Relaxed crystal structures

Zr3N2 (Fddd), relaxed in r2SCAN:
{"group": "Fddd", "origin": 2, "cell": {"a": 9.2, "b": 6.502, "c": 19.556}, "sites": [["N", "16g", 0.125, 0.125, 0.0416], ["N", "16g", 0.125, 0.125, 0.3754], ["Zr", "16f", 0.125, 0.363, 0.125], ["Zr", "32h", 0.1192, 0.3797, 0.4556]]}

Zr11N16 (P-4), relaxed in r2SCAN:
{"group": "P-4", "cell": {"a": 6.779, "c": 6.765}, "sites": [["Zr", "1d", 0.5, 0.5, 0.5], ["Zr", "2g", 0, 0.5, 0.732], ["Zr", "4h", 0.3651, 0.7327, 0.8648], ["Zr", "4h", 0.8858, 0.2434, 0.362], ["N", "4h", 0.0747, 0.8104, 0.6786], ["N", "4h", 0.401, 0.0461, 0.944], ["N", "4h", 0.5833, 0.3188, 0.1925], ["N", "4h", 0.8165, 0.5603, 0.4373]]}

Zr3N4 (C2/c), relaxed in r2SCAN:
{"group": "C2/c", "cell": {"a": 6.467, "b": 12.703, "c": 5.604, "beta": 124.2}, "sites": [["Zr", "4e", 0, 0.1705, 0.25], ["Zr", "4e", 0, 0.4427, 0.25], ["Zr", "4e", 0, 0.6943, 0.25], ["N", "8f", 0.2923, 0.072, 0.2943], ["N", "8f", 0.234, 0.3037, 0.2494]]}

Zr5N7 (C2/m), relaxed in r2SCAN:
{"group": "C2/m", "cell": {"a": 10.486, "b": 3.144, "c": 9.233, "beta": 106.6}, "sites": [["Zr", "4i", 0.3097, 0, 0.1977], ["Zr", "4i", 0.1107, 0, 0.4141], ["Zr", "2a", 0, 0, 0], ["N", "4i", 0.3432, 0, 0.9428], ["N", "4i", 0.2672, 0, 0.6445], ["N", "4i", 0.9513, 0, 0.2113], ["N", "2d", 0.5, 0, 0.5]]}

Zr24N31 (Pm), relaxed in r2SCAN:
{"group": "Pm", "cell": {"a": 9.727, "b": 6.546, "c": 10.825, "beta": 90.12}, "sites": [["Zr", "1a", 0.075, 0, 0.1204], ["Zr", "1b", 0.0691, 0.5, 0.125], ["Zr", "1a", 0.569, 0, 0.3786], ["Zr", "1b", 0.5712, 0.5, 0.3793], ["Zr", "2c", 0.4293, 0.2511, 0.6276], ["Zr", "2c", 0.9316, 0.248, 0.8752], ["Zr", "1a", 0.1088, 0, 0.594], ["Zr", "1b", 0.1067, 0.5, 0.5938], ["Zr", "1a", 0.6177, 0, 0.9045], ["Zr", "1b", 0.6041, 0.5, 0.9081], ["Zr", "2c", 0.3873, 0.2532, 0.0974], ["Zr", "2c", 0.8957, 0.2503, 0.4036], ["Zr", "1a", 0.2463, 0, 0.8443], ["Zr", "1b", 0.2289, 0.5, 0.8554], ["Zr", "1a", 0.736, 0, 0.6412], ["Zr", "1b", 0.7334, 0.5, 0.6506], ["Zr", "2c", 0.2734, 0.2503, 0.3549], ["Zr", "2c", 0.7663, 0.2496, 0.147], ["N", "1a", 0.0119, 0, 0.7758], ["N", "1b", 0.001, 0.5, 0.7738], ["N", "1a", 0.4724, 0, 0.7547], ["N", "1b", 0.5107, 0.5, 0.7263], ["N", "2c", 0.4926, 0.2523, 0.2775], ["N", "2c", 0.9923, 0.2484, 0.2222], ["N", "1a", 0.267, 0, 0.2107], ["N", "1b", 0.2645, 0.5, 0.2135], ["N", "1a", 0.7625, 0, 0.2858], ["N", "1b", 0.763, 0.5, 0.2862], ["N", "2c", 0.2343, 0.2545, 0.7132], ["N", "2c", 0.7367, 0.2446, 0.7861], ["N", "1a", 0.3589, 0, 0.4866], ["N", "1b", 0.3582, 0.5, 0.4875], ["N", "1a", 0.8538, 0, 0.0157], ["N", "1b", 0.851, 0.5, 0.0178], ["N", "2c", 0.1513, 0.248, 0.9828], ["N", "2c", 0.6419, 0.245, 0.5225], ["N", "1b", 0.3965, 0.5, 0.9697], ["N", "1a", 0.8993, 0, 0.5281], ["N", "1b", 0.8964, 0.5, 0.5265], ["N", "2c", 0.1035, 0.2498, 0.471], ["N", "2c", 0.5938, 0.2408, 0.0281]]}

Zr7N8 (Fmm2), relaxed in r2SCAN:
{"group": "Fmm2", "cell": {"a": 12.972, "b": 18.323, "c": 12.839}, "sites": [["N", "4a", 0, 0, 0.965], ["N", "4a", 0, 0, 0.2337], ["N", "4a", 0, 0, 0.4739], ["N", "4a", 0, 0, 0.7289], ["N", "8d", 0.2576, 0, 0.9711], ["N", "8d", 0.2562, 0, 0.2299], ["N", "16e", 0.1328, 0.1336, 0.1037], ["N", "16e", 0.1235, 0.1237, 0.3445], ["N", "16e", 0.1258, 0.1232, 0.5996], ["N", "16e", 0.1304, 0.1261, 0.8456], ["N", "8c", 0, 0.258, -0.0279], ["N", "8c", 0, 0.2472, 0.2228], ["N", "8b", 0.25, 0.25, -0.0272], ["N", "8b", 0.25, 0.25, 0.2248], ["Zr", "8d", 0.1273, 0, 0.3419], ["Zr", "8d", 0.1319, 0, 0.6012], ["Zr", "8d", 0.1164, 0, 0.8705], ["Zr", "8c", 0, 0.1154, 0.1951], ["Zr", "8c", 0, 0.1198, 0.4709], ["Zr", "8c", 0, 0.1242, 0.7315], ["Zr", "16e", 0.2419, 0.1257, -0.0231], ["Zr", "16e", 0.2484, 0.1201, 0.2228], ["Zr", "16e", 0.1226, 0.2529, 0.0961], ["Zr", "16e", 0.1225, 0.2504, 0.3497]]}

Zr7N8 (Fmm2), relaxed in LDA:
{"group": "Fmm2", "cell": {"a": 12.802, "b": 18.075, "c": 12.666}, "sites": [["N", "4a", 0, 0, 0.965], ["N", "4a", 0, 0, 0.2327], ["N", "4a", 0, 0, 0.4728], ["N", "4a", 0, 0, 0.728], ["N", "8d", 0.2573, 0, 0.9709], ["N", "8d", 0.2564, 0, 0.2289], ["N", "16e", 0.1327, 0.1333, 0.1024], ["N", "16e", 0.1234, 0.1239, 0.3435], ["N", "16e", 0.1256, 0.1234, 0.5986], ["N", "16e", 0.1298, 0.1261, 0.8451], ["N", "8c", 0, 0.2572, 0.9711], ["N", "8c", 0, 0.2472, 0.2218], ["N", "8b", 0.25, 0.25, 0.9718], ["N", "8b", 0.25, 0.25, 0.2235], ["Zr", "8d", 0.1269, 0, 0.3414], ["Zr", "8d", 0.1306, 0, 0.6003], ["Zr", "8d", 0.1168, 0, 0.8683], ["Zr", "8c", 0, 0.1166, 0.1977], ["Zr", "8c", 0, 0.1202, 0.4704], ["Zr", "8c", 0, 0.1243, 0.7301], ["Zr", "16e", 0.243, 0.1251, 0.9757], ["Zr", "16e", 0.2486, 0.1204, 0.2216], ["Zr", "16e", 0.1228, 0.2524, 0.0951], ["Zr", "16e", 0.1227, 0.2505, 0.3486]]}

Zr4N5 (I4), relaxed in r2SCAN:
{"group": "I4", "cell": {"a": 10.118, "c": 18.479}, "sites": [["N", "2a", 0, 0, 1.0241], ["N", "2a", 0, 0, 0.2546], ["N", "2a", 0, 0, 0.4925], ["N", "2a", 0, 0, 0.7389], ["N", "4b", 0, 0.5, 0.1099], ["N", "4b", 0, 0.5, 0.3756], ["N", "8c", 0.2219, 0.9031, 0.1317], ["N", "8c", 0.2019, 0.9007, 0.3725], ["N", "8c", 0.2215, 0.8776, 0.6183], ["N", "8c", 0.1956, 0.9023, 0.8672], ["N", "8c", 0.3101, 0.1065, -0.0122], ["N", "8c", 0.2802, 0.1121, 0.2548], ["N", "8c", 0.2961, 0.0853, 0.4969], ["N", "8c", 0.2909, 0.0993, 0.7455], ["Zr", "2a", 0, 0, 0.3718], ["Zr", "2a", 0, 0, 0.9152], ["Zr", "4b", 0, 0.5, -0.0046], ["Zr", "8c", 0.2127, 0.9112, 0.2462], ["Zr", "8c", 0.1956, 0.8887, 0.4995], ["Zr", "8c", 0.2024, 0.9014, 0.7392], ["Zr", "8c", 0.2357, 0.0904, 0.0912], ["Zr", "8c", 0.3051, 0.1032, 0.3725], ["Zr", "8c", 0.3089, 0.0837, 0.6202], ["Zr", "8c", 0.2927, 0.0958, 0.8708]]}

Zr32N43 (P-1), relaxed in r2SCAN:
{"group": "P-1", "cell": {"a": 6.881, "b": 7.215, "c": 21.773, "alpha": 83.35, "beta": 97.25, "gamma": 75.17}, "sites": [["Zr", "2i", 0.8422, 0.6657, 0.025], ["Zr", "2i", 0.6269, 0.3029, 0.0465], ["Zr", "2i", 0.4114, 0.939, 0.0678], ["Zr", "2i", 0.0955, 0.2702, 0.1182], ["Zr", "2i", 0.8792, 0.9083, 0.1395], ["Zr", "2i", 0.665, 0.5434, 0.1612], ["Zr", "2i", 0.3479, 0.8733, 0.2108], ["Zr", "2i", 0.1312, 0.515, 0.2322], ["Zr", "2i", 0.9191, 0.1471, 0.2543], ["Zr", "2i", 0.6076, 0.4799, 0.3047], ["Zr", "2i", 0.3888, 0.1184, 0.3227], ["Zr", "2i", 0.1787, 0.7535, 0.3494], ["Zr", "2i", 0.8532, 0.081, 0.3979], ["Zr", "2i", 0.638, 0.7367, 0.4176], ["Zr", "2i", 0.434, 0.3487, 0.4374], ["Zr", "2i", 0.0906, 0.6854, 0.4913], ["N", "2i", 0.9126, 0.3586, 0.0267], ["N", "2i", 0.7154, 0.984, 0.0397], ["N", "2i", 0.5376, 0.6206, 0.0535], ["N", "2i", 0.3396, 0.2465, 0.0657], ["N", "2i", 0.1661, 0.9624, 0.1198], ["N", "2i", 0.9695, 0.5891, 0.1331], ["N", "2i", 0.7909, 0.2262, 0.1457], ["N", "2i", 0.5929, 0.8509, 0.1587], ["N", "2i", 0.4211, 0.5666, 0.2137], ["N", "2i", 0.2211, 0.1981, 0.2236], ["N", "2i", 0.0453, 0.8303, 0.2392], ["N", "2i", 0.8487, 0.4584, 0.2521], ["N", "2i", 0.6719, 0.1759, 0.3022], ["N", "2i", 0.4737, 0.7993, 0.3174], ["N", "2i", 0.3007, 0.4372, 0.336], ["N", "2i", 0.1007, 0.06, 0.3438], ["N", "2i", 0.9268, 0.7741, 0.3968], ["N", "2i", 0.7247, 0.3934, 0.411], ["N", "2i", 0.5475, 0.0539, 0.4162], ["N", "2i", 0.3633, 0.6696, 0.4447], ["N", "2i", 0.1959, 0.367, 0.4906], ["N", "1b", 0, 0, 0.5]]}

Zr32N43 (P-1), relaxed in r2SCAN:
{"group": "P-1", "cell": {"a": 5.577, "b": 5.702, "c": 33.35, "alpha": 91.63, "beta": 87.16, "gamma": 75.21}, "sites": [["Zr", "2i", 0.4944, 0.7677, 0.0253], ["Zr", "2i", 0.0733, 0.4887, 0.0465], ["Zr", "2i", 0.6523, 0.2097, 0.0677], ["Zr", "2i", 0.641, 0.745, 0.1183], ["Zr", "2i", 0.22, 0.466, 0.1394], ["Zr", "2i", 0.799, 0.187, 0.1607], ["Zr", "2i", 0.7876, 0.7223, 0.2112], ["Zr", "2i", 0.3661, 0.4431, 0.2323], ["Zr", "2i", 0.946, 0.1638, 0.2538], ["Zr", "2i", 0.9342, 0.6996, 0.3043], ["Zr", "2i", 0.5134, 0.4196, 0.325], ["Zr", "2i", 0.0936, 0.1416, 0.3472], ["Zr", "2i", 0.079, 0.6807, 0.3975], ["Zr", "2i", 0.6564, 0.3993, 0.4173], ["Zr", "2i", 0.2387, 0.1207, 0.4412], ["Zr", "2i", 0.2263, 0.6304, 0.4902], ["N", "2i", 0.7776, 0.3899, 0.0111], ["N", "2i", 0.3627, 0.1525, 0.0319], ["N", "2i", 0.784, 0.8249, 0.0611], ["N", "2i", 0.3691, 0.5875, 0.0819], ["N", "2i", 0.9243, 0.3672, 0.1041], ["N", "2i", 0.5094, 0.1298, 0.1249], ["N", "2i", 0.9306, 0.8022, 0.154], ["N", "2i", 0.5158, 0.5648, 0.1748], ["N", "2i", 0.0708, 0.3446, 0.197], ["N", "2i", 0.6562, 0.107, 0.2179], ["N", "2i", 0.0774, 0.7794, 0.247], ["N", "2i", 0.6618, 0.5419, 0.268], ["N", "2i", 0.2177, 0.3219, 0.2899], ["N", "2i", 0.8028, 0.0842, 0.3109], ["N", "2i", 0.2236, 0.7558, 0.3405], ["N", "2i", 0.8083, 0.5211, 0.3602], ["N", "2i", 0.3607, 0.2951, 0.3833], ["N", "2i", 0.9487, 0.0626, 0.4039], ["N", "2i", 0.3653, 0.7417, 0.4338], ["N", "2i", 0.9571, 0.4856, 0.4539], ["N", "2i", 0.4984, 0.2889, 0.471], ["N", "1b", 0, 0, 0.5]]}

Zr32N43 (C2/m), relaxed in r2SCAN:
{"group": "C2/m", "cell": {"a": 10.67, "b": 3.228, "c": 58.154, "beta": 90.62}, "sites": [["Zr", "4i", 0.6946, 0, 0.0213], ["Zr", "4i", 0.4297, 0, 0.0473], ["Zr", "4i", 0.1648, 0, 0.0732], ["Zr", "4i", 0.554, 0, 0.1158], ["Zr", "4i", 0.2891, 0, 0.1418], ["Zr", "4i", 0.0241, 0, 0.1677], ["Zr", "4i", 0.4134, 0, 0.2103], ["Zr", "4i", 0.1485, 0, 0.2363], ["Zr", "4i", 0.8836, 0, 0.2622], ["Zr", "4i", 0.2726, 0, 0.3049], ["Zr", "4i", 0.0074, 0, 0.3309], ["Zr", "4i", 0.7422, 0, 0.3567], ["Zr", "4i", 0.1341, 0, 0.4001], ["Zr", "4i", 0.8698, 0, 0.4243], ["Zr", "4i", 0.608, 0, 0.455], ["Zr", "4i", 0.8674, 0, 0.4873], ["N", "4i", 0.3212, 0, 0.0152], ["N", "4i", 0.0647, 0, 0.037], ["N", "4i", 0.7947, 0, 0.0575], ["N", "4i", 0.5382, 0, 0.0793], ["N", "4i", 0.1806, 0, 0.1097], ["N", "4i", 0.9241, 0, 0.1315], ["N", "4i", 0.6541, 0, 0.152], ["N", "4i", 0.3976, 0, 0.1738], ["N", "4i", 0.04, 0, 0.2042], ["N", "4i", 0.7835, 0, 0.226], ["N", "4i", 0.5134, 0, 0.2465], ["N", "4i", 0.2569, 0, 0.2683], ["N", "4i", 0.8994, 0, 0.2986], ["N", "4i", 0.6428, 0, 0.3205], ["N", "4i", 0.3727, 0, 0.3408], ["N", "4i", 0.1163, 0, 0.3628], ["N", "4i", 0.7606, 0, 0.3928], ["N", "4i", 0.5067, 0, 0.4153], ["N", "4i", 0.234, 0, 0.434], ["N", "4i", 0.9762, 0, 0.4566], ["N", "4i", 0.232, 0, 0.4787], ["N", "2d", 0.5, 0, 0.5]]}
